Relaxed surfaces of Zr6C2N (P-3m1)

Miller indices refer to the conventional cell with roughly a = 6.6 Å, c = 16.2 Å. A slab's termination, or an adsorbate's site, needn't be the most stable one. Unless it was free, the lattice is the bulk crystal's, which may come from another functional.

A (0001) slab with N3Zr8 beyond the crystal's formula (8 C, 7 N and 32 Zr atoms), relaxed in r2SCAN:
47
Lattice="6.6288 0 0 -3.3144 5.7407 0 0 0 33.8032" pbc="T T F"
Zr 1.741 1.005 7.546
Zr 4.888 1.005 7.546
Zr 3.314 3.731 7.546
Zr 0 3.827 7.593
N 3.314 0.004 8.809
N 1.661 2.868 8.809
N 4.968 2.868 8.809
Zr 3.314 1.914 10.015
Zr 0 2.008 10.085
Zr -1.576 4.737 10.085
Zr 1.576 4.737 10.085
C 0 3.827 11.482
Zr 0 0 12.929
Zr -1.576 2.917 12.877
Zr 1.576 2.917 12.877
Zr 0 5.647 12.877
C 0 1.909 14.196
C -1.661 4.786 14.196
C 1.661 4.786 14.196
Zr 1.562 0.902 15.52
Zr 5.066 0.902 15.52
Zr 0 3.827 15.451
Zr 3.314 3.937 15.52
N 0 0 16.902
Zr 0 1.804 18.284
Zr -1.752 4.839 18.284
Zr 1.752 4.839 18.284
Zr 3.314 1.914 18.353
C 1.653 0.954 19.607
C 4.976 0.954 19.607
C 3.314 3.832 19.607
Zr 0 0 20.874
Zr 3.314 0.094 20.926
Zr 1.739 2.823 20.926
Zr 4.89 2.823 20.926
C 3.314 1.914 22.322
Zr 1.739 1.004 23.718
Zr 4.89 1.004 23.718
Zr 3.314 3.733 23.718
Zr 0 3.827 23.788
N -1.654 2.872 24.995
N 1.654 2.872 24.995
N 0 5.737 24.995
Zr 3.314 1.914 26.21
Zr 0 2.01 26.257
Zr -1.574 4.736 26.257
Zr 1.574 4.736 26.257

A (0001) slab with N4Zr16 beyond the crystal's formula (16 C, 12 N and 64 Zr atoms), relaxed in r2SCAN:
92
Lattice="6.6288 0 0 0 11.4814 0 0 0 33.8032" pbc="T T F"
Zr 6.437 3.956 7.507
Zr 4.993 6.77 7.547
Zr 1.703 0.971 7.575
Zr 4.836 1.077 7.558
Zr 3.289 3.798 7.577
Zr 1.502 6.756 7.572
Zr 6.604 9.509 7.564
Zr 3.257 9.595 7.591
N 4.942 2.9 8.8
N 6.552 5.792 8.823
N 4.936 8.649 8.811
N 1.612 8.652 8.821
N 3.308 11.48 8.796
Zr 6.608 2.004 10.035
Zr 1.566 4.766 10.05
Zr 6.587 7.677 10.019
Zr 3.327 1.925 10.05
Zr 5.03 4.718 10.091
Zr 3.262 7.788 10.085
Zr 1.72 10.545 10.091
Zr 4.851 10.522 10.087
C 6.626 3.835 11.472
C 3.29 9.581 11.491
Zr 1.573 2.92 12.837
Zr 6.621 0.005 12.935
Zr 5.063 2.92 12.864
Zr 0.002 5.648 12.868
Zr 3.311 5.744 12.93
Zr 1.729 8.663 12.885
Zr 4.878 8.665 12.874
Zr 3.307 11.389 12.89
C 0.006 1.911 14.187
C 1.664 4.784 14.184
C 4.967 4.788 14.19
C 3.308 7.652 14.199
C 1.646 10.53 14.202
C 4.971 10.53 14.203
Zr 0.005 3.827 15.439
Zr 1.561 0.904 15.52
Zr 5.065 0.909 15.519
Zr 3.315 3.938 15.516
Zr 1.748 6.641 15.523
Zr 4.875 6.645 15.519
Zr 3.31 9.568 15.456
Zr 6.624 9.678 15.523
N 0 0 16.902
N 3.314 5.741 16.902
Zr 0.005 1.803 18.28
Zr 3.319 1.914 18.347
Zr 1.754 4.837 18.284
Zr 4.881 4.841 18.281
Zr 3.314 7.544 18.287
Zr 1.564 10.573 18.284
Zr 5.068 10.578 18.283
Zr 6.624 7.654 18.364
C 1.658 0.952 19.6
C 4.982 0.952 19.601
C 3.321 3.83 19.605
C 1.662 6.693 19.613
C 4.964 6.697 19.619
C 6.623 9.571 19.616
Zr 3.322 0.092 20.913
Zr 1.751 2.816 20.929
Zr 4.9 2.819 20.918
Zr 3.317 5.737 20.873
Zr 6.627 5.834 20.935
Zr 1.566 8.561 20.939
Zr 0.008 11.477 20.868
Zr 5.056 8.561 20.966
C 3.339 1.9 22.312
C 0.003 7.646 22.332
Zr 4.908 0.936 23.713
Zr 1.778 0.96 23.716
Zr 3.367 3.693 23.718
Zr 1.599 6.764 23.712
Zr 0.042 3.804 23.784
Zr 5.063 6.715 23.753
Zr 0.021 9.478 23.768
Zr 3.302 9.557 23.753
N 3.32 0.002 25.007
N 1.693 2.833 24.992
N 5.016 2.83 24.982
N 0.076 5.689 24.98
N 1.686 8.581 25.003
Zr 3.372 1.886 26.212
Zr 0.024 1.972 26.239
Zr 5.127 4.725 26.231
Zr 3.34 7.683 26.226
Zr 1.793 10.404 26.245
Zr 4.926 10.511 26.229
Zr 1.636 4.712 26.256
Zr 0.192 7.525 26.296

A (0001) slab with N5Zr26 beyond the crystal's formula (18 C, 14 N and 80 Zr atoms), relaxed in r2SCAN:
112
Lattice="6.6288 0 0 0 11.4814 0 0 0 39.4742" pbc="T T F"
Zr 1.61 8.48 7.63
Zr 5.019 8.48 7.63
Zr 1.576 2.818 7.692
Zr 5.052 2.818 7.692
Zr 0 5.756 7.656
Zr 3.314 0.118 7.796
Zr 3.314 5.759 7.815
Zr 0 0.095 7.881
C 0 7.633 8.974
Zr 3.314 3.747 10.216
Zr 1.686 0.976 10.327
Zr 4.943 0.976 10.327
Zr 1.592 6.714 10.302
Zr 5.037 6.714 10.302
Zr 0 9.477 10.284
Zr 3.314 9.599 10.329
Zr 0 3.773 10.352
N 0 5.729 11.632
N 1.661 8.592 11.619
N 4.968 8.592 11.619
N 1.665 2.875 11.663
N 4.963 2.875 11.663
N 3.314 11.467 11.685
Zr 3.314 1.918 12.796
Zr 0 7.646 12.82
Zr 0 2.011 12.933
Zr 1.57 4.716 12.919
Zr 5.059 4.716 12.919
Zr 3.314 7.757 12.917
Zr 1.743 10.463 12.914
Zr 4.886 10.463 12.914
C 0 3.828 14.31
C 3.314 9.571 14.298
Zr 1.577 2.919 15.714
Zr 5.052 2.919 15.714
Zr 0 5.649 15.709
Zr 1.738 8.655 15.705
Zr 4.891 8.655 15.705
Zr 3.314 11.385 15.709
Zr 0 0.002 15.766
Zr 3.314 5.74 15.764
C 0 1.909 17.033
C 1.662 4.788 17.032
C 4.967 4.788 17.032
C 3.314 7.648 17.029
C 1.652 10.526 17.028
C 4.976 10.526 17.028
Zr 0 3.827 18.285
Zr 3.314 9.568 18.279
Zr 1.562 0.901 18.358
Zr 5.066 0.901 18.358
Zr 3.314 3.939 18.359
Zr 1.753 6.644 18.356
Zr 4.876 6.644 18.356
Zr 0 9.678 18.355
N 0 0 19.737
N 3.314 5.741 19.737
Zr 0 1.804 21.119
Zr 1.753 4.838 21.119
Zr 4.876 4.838 21.119
Zr 3.314 7.543 21.115
Zr 1.562 10.58 21.116
Zr 5.066 10.58 21.116
Zr 3.314 1.914 21.195
Zr 0 7.654 21.189
C 1.652 0.955 22.447
C 4.976 0.955 22.447
C 3.314 3.833 22.446
C 1.662 6.693 22.443
C 4.967 6.693 22.443
C 0 9.572 22.441
Zr 3.314 5.741 23.71
Zr 0 11.479 23.708
Zr 3.314 0.096 23.765
Zr 1.738 2.826 23.769
Zr 4.891 2.826 23.769
Zr 0 5.832 23.765
Zr 1.577 8.562 23.76
Zr 5.052 8.562 23.76
C 3.314 1.911 25.176
C 0 7.654 25.164
Zr 0 9.471 26.541
Zr 1.743 1.018 26.561
Zr 4.886 1.018 26.561
Zr 3.314 3.725 26.557
Zr 1.57 6.765 26.555
Zr 5.059 6.765 26.555
Zr 0 3.836 26.654
Zr 3.314 9.564 26.678
N 3.314 0.014 27.789
N 0 5.752 27.843
N 1.665 8.607 27.811
N 4.963 8.607 27.811
N 1.661 2.889 27.855
N 4.968 2.889 27.855
Zr 3.314 1.883 29.145
Zr 0 7.708 29.122
Zr 1.686 10.506 29.147
Zr 4.943 10.506 29.147
Zr 0 2.005 29.19
Zr 1.592 4.768 29.172
Zr 5.037 4.768 29.172
Zr 3.314 7.735 29.258
C 0 3.848 30.501
Zr 0 11.386 31.593
Zr 3.314 5.723 31.659
Zr 3.314 11.363 31.678
Zr 1.61 3.001 31.844
Zr 5.019 3.001 31.844
Zr 0 5.726 31.819
Zr 1.576 8.663 31.782
Zr 5.052 8.663 31.782

A (0001) slab with C2Zr6 beyond the crystal's formula (16 C, 7 N and 48 Zr atoms), relaxed in r2SCAN:
71
Lattice="6.6288 0 0 -3.3144 5.7407 0 0 0 44.6594" pbc="T T F"
Zr 0 1.8 7.544
Zr -1.756 4.841 7.544
Zr 1.756 4.841 7.544
Zr 3.314 1.914 7.591
C 1.659 0.958 8.838
C 4.97 0.958 8.838
C 3.314 3.825 8.838
Zr 0 0 10.114
Zr 3.314 0.091 10.157
Zr 1.736 2.825 10.157
Zr 4.893 2.825 10.157
C 3.314 1.914 11.566
Zr 1.738 1.004 12.937
Zr 4.891 1.004 12.937
Zr 3.314 3.734 12.937
Zr 0 3.827 13.012
N -1.656 2.871 14.228
N 1.656 2.871 14.228
N 0 5.74 14.228
Zr 3.314 1.914 15.449
Zr 0 2.007 15.523
Zr -1.577 4.737 15.523
Zr 1.577 4.737 15.523
C 0 3.827 16.899
Zr -1.578 2.916 18.304
Zr 1.578 2.916 18.304
Zr 0 5.649 18.304
Zr 0 0 18.355
C 0 1.909 19.624
C -1.661 4.786 19.624
C 1.661 4.786 19.624
Zr 1.562 0.902 20.949
Zr 5.066 0.902 20.949
Zr 0 3.827 20.878
Zr 3.314 3.937 20.949
N 0 0 22.33
Zr 0 1.804 23.71
Zr -1.752 4.839 23.71
Zr 1.752 4.839 23.71
Zr 3.314 1.914 23.782
C 1.653 0.954 25.035
C 4.976 0.954 25.035
C 3.314 3.832 25.035
Zr 0 0 26.305
Zr 3.314 0.091 26.355
Zr 1.736 2.825 26.355
Zr 4.892 2.825 26.355
C 3.314 1.914 27.76
Zr 1.738 1.003 29.136
Zr 4.891 1.003 29.136
Zr 3.314 3.734 29.136
Zr 0 3.827 29.21
N 3.314 0.001 30.431
N 1.658 2.87 30.431
N 4.971 2.87 30.431
Zr 3.314 1.914 31.648
Zr 0 2.007 31.722
Zr -1.576 4.737 31.722
Zr 1.576 4.737 31.722
C 0 3.827 33.094
Zr 0 0 34.546
Zr -1.579 2.916 34.502
Zr 1.579 2.916 34.502
Zr 0 5.65 34.502
C 0 1.915 35.822
C -1.656 4.783 35.822
C 1.656 4.783 35.822
Zr 1.559 0.9 37.115
Zr 5.07 0.9 37.115
Zr 0 3.827 37.068
Zr 3.314 3.941 37.115

A (0001) slab with C4Zr10 beyond the crystal's formula (14 C, 5 N and 40 Zr atoms), relaxed in r2SCAN:
59
Lattice="6.6288 0 0 -3.3144 5.7407 0 0 0 39.2633" pbc="T T F"
Zr -1.562 2.926 7.53
Zr 1.562 2.926 7.53
Zr 0 5.63 7.53
Zr 0 0 7.567
C 0 1.907 8.823
C -1.663 4.787 8.823
C 1.663 4.787 8.823
Zr 1.564 0.903 10.149
Zr 5.065 0.903 10.149
Zr 0 3.827 10.089
Zr 3.314 3.935 10.149
N 0 0 11.533
Zr 0 1.805 12.912
Zr -1.752 4.838 12.912
Zr 1.752 4.838 12.912
Zr 3.314 1.914 12.979
C 1.653 0.954 14.234
C 4.976 0.954 14.234
C 3.314 3.832 14.234
Zr 0 0 15.508
Zr 3.314 0.092 15.554
Zr 1.737 2.824 15.554
Zr 4.892 2.824 15.554
C 3.314 1.914 16.961
Zr 1.738 1.003 18.336
Zr 4.891 1.003 18.336
Zr 3.314 3.734 18.336
Zr 0 3.827 18.417
N 3.314 0 19.632
N -1.657 2.87 19.632
N 1.657 2.87 19.632
Zr 3.314 1.914 20.846
Zr 0 2.007 20.927
Zr -1.577 4.737 20.927
Zr 1.577 4.737 20.927
C 0 3.827 22.302
Zr -1.578 2.916 23.709
Zr 1.578 2.916 23.709
Zr 0 5.649 23.709
Zr 0 0 23.756
C 0 1.909 25.029
C -1.661 4.786 25.029
C 1.661 4.786 25.029
Zr 0 3.827 26.284
Zr 1.563 0.902 26.351
Zr 5.066 0.902 26.351
Zr 3.314 3.936 26.351
N 0 0 27.731
Zr 0 1.806 29.115
Zr -1.75 4.838 29.115
Zr 1.75 4.838 29.115
Zr 3.314 1.914 29.174
C 1.652 0.954 30.44
C 4.977 0.954 30.44
C 3.314 3.833 30.44
Zr 0 0 31.696
Zr 3.314 0.11 31.733
Zr 1.753 2.815 31.733
Zr 4.876 2.815 31.733

A (0001) slab (16 C, 8 N and 48 Zr atoms), relaxed in r2SCAN:
72
Lattice="6.6288 0 0 0 11.4814 0 0 0 31.211" pbc="T T F"
N 0 0.007 7.855
Zr 0 1.794 8.862
Zr 1.759 4.839 8.926
Zr 4.869 4.839 8.926
Zr 3.314 7.52 8.918
Zr 1.548 10.587 8.869
Zr 5.081 10.587 8.869
Zr 3.314 1.927 8.984
Zr 0 7.636 8.981
C 1.645 0.951 10.198
C 4.984 0.951 10.198
C 3.314 3.819 10.227
C 1.653 6.701 10.225
C 4.975 6.701 10.225
C 0 9.581 10.193
Zr 0 0 11.549
Zr 3.314 0.085 11.536
Zr 1.728 2.827 11.544
Zr 4.901 2.827 11.544
Zr 3.314 5.741 11.5
Zr 0 5.828 11.545
Zr 1.582 8.572 11.536
Zr 5.047 8.572 11.536
C 3.314 1.906 12.937
C 0 7.665 12.94
Zr 1.728 0.995 14.309
Zr 4.901 0.995 14.309
Zr 3.314 3.727 14.309
Zr 1.574 6.749 14.312
Zr 5.055 6.749 14.312
Zr 0 9.493 14.315
Zr 0 3.828 14.385
Zr 3.314 9.568 14.38
N 1.657 2.87 15.605
N 4.972 2.87 15.605
N 0 5.743 15.603
N 1.657 8.611 15.605
N 4.972 8.611 15.605
N 3.314 11.479 15.608
Zr 3.314 1.913 16.826
Zr 0 7.654 16.831
Zr 0 2.013 16.902
Zr 1.586 4.746 16.902
Zr 5.043 4.746 16.902
Zr 3.314 7.729 16.896
Zr 1.74 10.473 16.899
Zr 4.888 10.473 16.899
C 0 3.834 18.274
C 3.314 9.557 18.271
Zr 0 0 19.711
Zr 1.587 2.913 19.667
Zr 5.042 2.913 19.667
Zr 0 5.656 19.675
Zr 3.314 5.741 19.661
Zr 1.733 8.651 19.674
Zr 4.896 8.651 19.674
Zr 3.314 11.394 19.666
C 0 1.922 20.984
C 1.669 4.789 21.013
C 4.959 4.789 21.013
C 3.314 7.641 21.018
C 1.661 10.521 20.986
C 4.968 10.521 20.986
Zr 0 3.814 22.227
Zr 3.314 9.586 22.23
Zr 1.555 0.902 22.285
Zr 5.074 0.902 22.285
Zr 3.314 3.946 22.349
Zr 1.767 6.635 22.342
Zr 4.862 6.635 22.342
Zr 0 9.703 22.293
N 3.314 5.734 23.356

A (0001) slab with C2Zr12 beyond the crystal's formula (30 C, 14 N and 96 Zr atoms), relaxed in r2SCAN:
140
Lattice="6.6288 0 0 0 11.4814 0 0 0 44.6594" pbc="T T F"
Zr 3.498 2.001 7.518
Zr 4.9 4.838 7.54
Zr 3.337 7.548 7.546
Zr 5.129 10.627 7.543
Zr 6.619 1.849 7.601
Zr 1.793 4.835 7.561
Zr 0.04 7.678 7.605
Zr 1.614 10.537 7.627
C 3.357 3.849 8.849
C 1.69 6.713 8.847
C 5.002 6.718 8.84
C 0.009 9.564 8.843
C 4.993 0.959 8.86
Zr 3.317 0.082 10.13
Zr 1.743 2.831 10.124
Zr 3.344 5.742 10.108
Zr 4.918 2.813 10.164
Zr 0.036 5.854 10.159
Zr 1.609 8.61 10.168
Zr 5.08 8.592 10.163
Zr 6.608 11.472 10.156
C 3.312 1.915 11.552
C 0.02 7.661 11.572
Zr 1.729 0.999 12.892
Zr 4.87 0.998 12.926
Zr 3.302 3.725 12.922
Zr 1.581 6.746 12.947
Zr 5.06 6.75 12.934
Zr -0.001 9.471 12.95
Zr 0.001 3.824 13.009
Zr 3.319 9.572 13.019
N 1.642 2.854 14.215
N 4.97 2.869 14.215
N 6.625 5.739 14.227
N 1.659 8.615 14.235
N 4.972 8.609 14.238
N 3.293 11.48 14.224
Zr 3.307 1.914 15.433
Zr 6.62 2.002 15.517
Zr 1.576 4.73 15.521
Zr 5.047 4.731 15.518
Zr 0.001 7.651 15.454
Zr 3.314 7.751 15.529
Zr 1.735 10.478 15.528
Zr 4.888 10.484 15.525
C 6.626 3.822 16.895
C 3.314 9.571 16.903
Zr 1.574 2.915 18.301
Zr 5.048 2.914 18.302
Zr 6.626 5.645 18.3
Zr 1.735 8.656 18.308
Zr 4.891 8.657 18.306
Zr 3.313 11.39 18.307
Zr 6.628 -0.001 18.356
Zr 3.313 5.741 18.354
C 6.627 1.908 19.622
C 1.659 4.785 19.622
C 4.965 4.785 19.621
C 3.313 7.649 19.625
C 1.652 10.527 19.626
C 4.975 10.526 19.626
Zr 1.561 0.903 20.948
Zr 5.066 0.902 20.95
Zr 6.627 3.826 20.875
Zr 3.313 3.936 20.948
Zr 1.751 6.642 20.949
Zr 4.876 6.641 20.948
Zr 3.313 9.567 20.879
Zr 6.628 9.677 20.951
N 0 0 22.33
N 3.314 5.741 22.33
Zr 0.001 1.804 23.709
Zr 1.753 4.84 23.712
Zr 4.878 4.84 23.71
Zr 3.316 7.545 23.712
Zr 1.563 10.579 23.71
Zr 5.068 10.579 23.712
Zr 3.315 1.914 23.78
Zr 0.002 7.655 23.784
C 1.654 0.955 25.033
C 4.977 0.955 25.034
C 3.315 3.832 25.034
C 1.663 6.696 25.038
C 4.97 6.696 25.037
C 0.002 9.573 25.038
Zr 0.001 0.001 26.304
Zr 3.316 5.741 26.306
Zr 3.315 0.091 26.352
Zr 1.738 2.824 26.354
Zr 4.894 2.825 26.351
Zr 0.003 5.836 26.36
Zr 1.581 8.567 26.358
Zr 5.055 8.567 26.359
C 3.315 1.91 27.757
C 0.003 7.659 27.764
Zr 1.741 0.997 29.135
Zr 4.893 1.003 29.131
Zr 3.314 3.731 29.13
Zr 1.582 6.75 29.141
Zr 5.053 6.751 29.139
Zr 0.009 9.48 29.142
Zr 6.628 3.83 29.206
Zr 3.322 9.567 29.226
N 3.336 0.001 30.436
N 1.657 2.873 30.421
N 4.969 2.867 30.425
N 0.004 5.742 30.432
N 1.658 8.613 30.445
N 4.987 8.627 30.444
Zr 3.31 1.91 31.64
Zr 0.001 2.01 31.71
Zr 1.569 4.732 31.725
Zr 5.047 4.736 31.713
Zr -0.001 7.657 31.65
Zr 3.327 7.757 31.737
Zr 1.759 10.484 31.733
Zr 4.9 10.482 31.768
C 6.609 3.82 33.087
C 3.316 9.567 33.107
Zr 0.02 0.01 34.503
Zr 1.549 2.89 34.496
Zr 5.019 2.872 34.491
Zr 6.593 5.628 34.501
Zr 1.711 8.668 34.495
Zr 4.886 8.65 34.535
Zr 3.312 11.4 34.529
Zr 3.285 5.739 34.551
C 6.62 1.917 35.816
C 1.627 4.763 35.819
C 4.939 4.768 35.812
C 3.272 7.632 35.81
C 1.635 10.522 35.8
Zr 5.015 0.945 37.032
Zr 1.499 0.854 37.117
Zr 6.589 3.803 37.055
Zr 3.292 3.933 37.113
Zr 1.729 6.643 37.119
Zr 4.835 6.647 37.099
Zr 3.131 9.481 37.142
Zr 0.01 9.632 37.059
